Relaxed structures: LiScC2O6

In LiScC2O6, one C atom in 8 was replaced by B or Ge. All runs used one cell of 40 atoms, in which the atoms and the lattice relaxed.

LiScC2O6 (R-3), relaxed in HSE06:
{"group": "R-3", "cell": {"a": 4.728, "c": 15.457}, "sites": [["C", "6c", 0, 0, 0.2474], ["Li", "3a", 0, 0, 0], ["O", "18f", 0.0113, 0.2758, 0.2472], ["Sc", "3b", 0, 0, 0.5]]}

LiScC2O6 (R-3), relaxed in PBEsol:
{"group": "R-3", "cell": {"a": 4.722, "c": 15.241}, "sites": [["C", "6c", 0, 0, 0.248], ["Li", "3a", 0, 0, 0], ["O", "18f", 0.0096, 0.2775, 0.2478], ["Sc", "3b", 0, 0, 0.5]]}

LiScC2O6 (R-3), relaxed in r2SCAN:
{"group": "R-3", "cell": {"a": 4.72, "c": 15.273}, "sites": [["C", "6c", 0, 0, 0.2483], ["Li", "3a", 0, 0, 0], ["O", "18f", 0.0082, 0.7321, 0.2481], ["Sc", "3b", 0, 0, 0.5]]}

LiScC2O6 (R-3), relaxed in r2SCAN+D3(BJ):
{"group": "R-3", "cell": {"a": 4.702, "c": 15.154}, "sites": [["C", "6c", 0, 0, 0.2489], ["Li", "3a", 0, 0, 0], ["O", "18f", 0.0062, 0.7302, 0.2486], ["Sc", "3b", 0, 0, 0.5]]}

B substituting for C in LiScC2O6 (R-3), 1 in 8, spin-polarized, relaxed in HSE06:
{"group": "R3", "cell": {"a": 9.474, "c": 15.522}, "sites": [["B", "3a", 0, 0, 0.2497], ["C", "3a", 0, 0, 0.7514], ["C", "9b", 0.1645, 0.8301, 0.5799], ["C", "9b", 0.166, 0.8323, 0.0863], ["Li", "3a", 0, 0, 0.9982], ["Li", "9b", 0.1624, 0.334, 0.3359], ["O", "9b", 0.0056, 0.3686, 0.7523], ["O", "9b", 0.0057, 0.8681, 0.7516], ["O", "9b", 0.0285, 0.8267, 0.0865], ["O", "9b", 0.0321, 0.6928, 0.5799], ["O", "9b", 0.0374, 0.197, 0.5801], ["O", "9b", 0.1471, 0.01, 0.2488], ["O", "9b", 0.1652, 0.4669, 0.5789], ["O", "9b", 0.1721, 0.7006, 0.0873], ["Sc", "3a", 0, 0, 0.5009], ["Sc", "9b", 0.0018, 0.499, 0.4991]]}

B substituting for C in LiScC2O6 (R-3), 1 in 8, spin-polarized, relaxed in PBEsol:
{"group": "R3", "cell": {"a": 9.455, "c": 15.306}, "sites": [["B", "3a", 0, 0, 0.7504], ["C", "3a", 0, 0, 0.2472], ["C", "9b", 0.0001, 0.5016, 0.2481], ["C", "9b", 0.0008, 0.5037, 0.7523], ["Li", "3a", 0, 0, 0.0005], ["Li", "9b", 0.1643, 0.339, 0.3353], ["O", "9b", 0.0044, 0.6416, 0.7518], ["O", "9b", 0.0049, 0.1473, 0.7514], ["O", "9b", 0.0315, 0.837, 0.5801], ["O", "9b", 0.0317, 0.1985, 0.0862], ["O", "9b", 0.0341, 0.3378, 0.5819], ["O", "9b", 0.1395, 0.1321, 0.2472], ["O", "9b", 0.1604, 0.6936, 0.5818], ["O", "9b", 0.1738, 0.4709, 0.086], ["Sc", "3a", 0, 0, 0.5], ["Sc", "9b", 0.0042, 0.4983, 0.4983]]}

B substituting for C in LiScC2O6 (R-3), 1 in 8, spin-polarized, relaxed in r2SCAN:
{"group": "R3", "cell": {"a": 9.45, "c": 15.333}, "sites": [["B", "3a", 0, 0, 0.2503], ["C", "3a", 0, 0, 0.7512], ["C", "9b", 0.1639, 0.8297, 0.5812], ["C", "9b", 0.1653, 0.8318, 0.0851], ["Li", "3a", 0, 0, 0.9996], ["Li", "9b", 0.0013, 0.4964, 0.0009], ["O", "9b", 0.0041, 0.3675, 0.7514], ["O", "9b", 0.0051, 0.8668, 0.7513], ["O", "9b", 0.0275, 0.8276, 0.0851], ["O", "9b", 0.0294, 0.6924, 0.5814], ["O", "9b", 0.036, 0.1965, 0.5811], ["O", "9b", 0.1466, 0.006, 0.2492], ["O", "9b", 0.1673, 0.4684, 0.5803], ["O", "9b", 0.17, 0.6983, 0.0861], ["Sc", "3a", 0, 0, 0.5003], ["Sc", "9b", 0.164, 0.3336, 0.8332]]}

B substituting for C in LiScC2O6 (R-3), 1 in 8, spin-polarized, relaxed in r2SCAN+D3(BJ):
{"group": "R3", "cell": {"a": 9.413, "c": 15.219}, "sites": [["B", "3a", 0, 0, 0.7493], ["C", "3a", 0, 0, 0.2493], ["C", "9b", 0.0001, 0.5013, 0.2488], ["C", "9b", 0.0007, 0.5036, 0.7515], ["Li", "3a", 0, 0, 0.0001], ["Li", "9b", 0.1632, 0.3344, 0.3327], ["O", "9b", 0.0028, 0.641, 0.7513], ["O", "9b", 0.005, 0.1466, 0.7505], ["O", "9b", 0.0308, 0.8357, 0.581], ["O", "9b", 0.0324, 0.1976, 0.0858], ["O", "9b", 0.033, 0.3364, 0.5824], ["O", "9b", 0.1383, 0.1341, 0.2491], ["O", "9b", 0.1623, 0.6944, 0.5821], ["O", "9b", 0.1722, 0.4703, 0.0851], ["Sc", "3a", 0, 0, 0.4999], ["Sc", "9b", 0.0002, 0.4973, 0.5001]]}

Ge substituting for C in LiScC2O6 (R-3), 1 in 8, relaxed in HSE06:
{"group": "R3", "cell": {"a": 9.605, "c": 15.484}, "sites": [["C", "3a", 0, 0, 0.75], ["C", "9b", 0.1585, 0.8231, 0.5791], ["C", "9b", 0.1661, 0.3339, 0.0879], ["Ge", "3a", 0, 0, 0.2636], ["Li", "3a", 0, 0, 0.9915], ["Li", "9b", 0.1564, 0.3522, 0.3279], ["O", "9b", 0.0058, 0.8699, 0.75], ["O", "9b", 0.0111, 0.3719, 0.7517], ["O", "9b", 0.0281, 0.6885, 0.5799], ["O", "9b", 0.0295, 0.8222, 0.0915], ["O", "9b", 0.046, 0.1992, 0.5798], ["O", "9b", 0.1622, 0.4898, 0.9193], ["O", "9b", 0.1735, 0.4668, 0.577], ["O", "9b", 0.1806, 0.707, 0.0871], ["Sc", "3a", 0, 0, 0.502], ["Sc", "9b", 0.0078, 0.4995, 0.4998]]}

Ge substituting for C in LiScC2O6 (R-3), 1 in 8, relaxed in PBEsol:
{"group": "R3", "cell": {"a": 9.538, "c": 15.193}, "sites": [["C", "3a", 0, 0, 0.2532], ["C", "9b", 0.1604, 0.8247, 0.0794], ["C", "9b", 0.1693, 0.3393, 0.5827], ["Ge", "3a", 0, 0, 0.7881], ["Li", "3a", 0, 0, 0.4883], ["Li", "9b", 0.1669, 0.3541, 0.831], ["O", "9b", 0.0032, 0.3673, 0.2506], ["O", "9b", 0.0043, 0.1744, 0.7542], ["O", "9b", 0.0115, 0.871, 0.2527], ["O", "9b", 0.027, 0.6891, 0.0798], ["O", "9b", 0.0305, 0.8189, 0.5864], ["O", "9b", 0.0423, 0.197, 0.0797], ["O", "9b", 0.1716, 0.4683, 0.0785], ["O", "9b", 0.1811, 0.6987, 0.5783], ["Sc", "3a", 0, 0, 0.0044], ["Sc", "9b", 0.1629, 0.3376, 0.3353]]}

Ge substituting for C in LiScC2O6 (R-3), 1 in 8, relaxed in r2SCAN:
{"group": "R3", "cell": {"a": 9.566, "c": 15.274}, "sites": [["C", "3a", 0, 0, 0.2502], ["C", "9b", 0.0016, 0.5097, 0.7534], ["C", "9b", 0.0018, 0.501, 0.2481], ["Ge", "3a", 0, 0, 0.7285], ["Li", "3a", 0, 0, 0.0039], ["Li", "9b", 0.0185, 0.4967, 0.0034], ["O", "9b", 0.0011, 0.1747, 0.7469], ["O", "9b", 0.0038, 0.6447, 0.7527], ["O", "9b", 0.0355, 0.8445, 0.5835], ["O", "9b", 0.0366, 0.3406, 0.5825], ["O", "9b", 0.0397, 0.1987, 0.0884], ["O", "9b", 0.137, 0.1313, 0.2502], ["O", "9b", 0.1558, 0.6956, 0.5783], ["O", "9b", 0.1791, 0.4687, 0.0864], ["Sc", "3a", 0, 0, 0.4977], ["Sc", "9b", 0.1641, 0.3385, 0.8329]]}

Ge substituting for C in LiScC2O6 (R-3), 1 in 8, relaxed in r2SCAN+D3(BJ):
{"group": "R3", "cell": {"a": 9.51, "c": 15.135}, "sites": [["C", "3a", 0, 0, 0.2492], ["C", "9b", 0.0018, 0.5089, 0.7529], ["C", "9b", 0.0039, 0.5018, 0.2503], ["Ge", "3a", 0, 0, 0.7187], ["Li", "3a", 0, 0, 0.0052], ["Li", "9b", 0.0193, 0.4995, 0.0026], ["O", "9b", 0.0025, 0.6438, 0.7528], ["O", "9b", 0.0326, 0.845, 0.587], ["O", "9b", 0.0342, 0.3371, 0.5831], ["O", "9b", 0.0385, 0.1978, 0.0874], ["O", "9b", 0.1382, 0.1315, 0.2494], ["O", "9b", 0.1552, 0.6967, 0.5805], ["O", "9b", 0.1616, 0.4922, 0.4131], ["O", "9b", 0.1776, 0.4691, 0.0859], ["Sc", "3a", 0, 0, 0.4962], ["Sc", "9b", 0.1615, 0.334, 0.8321]]}
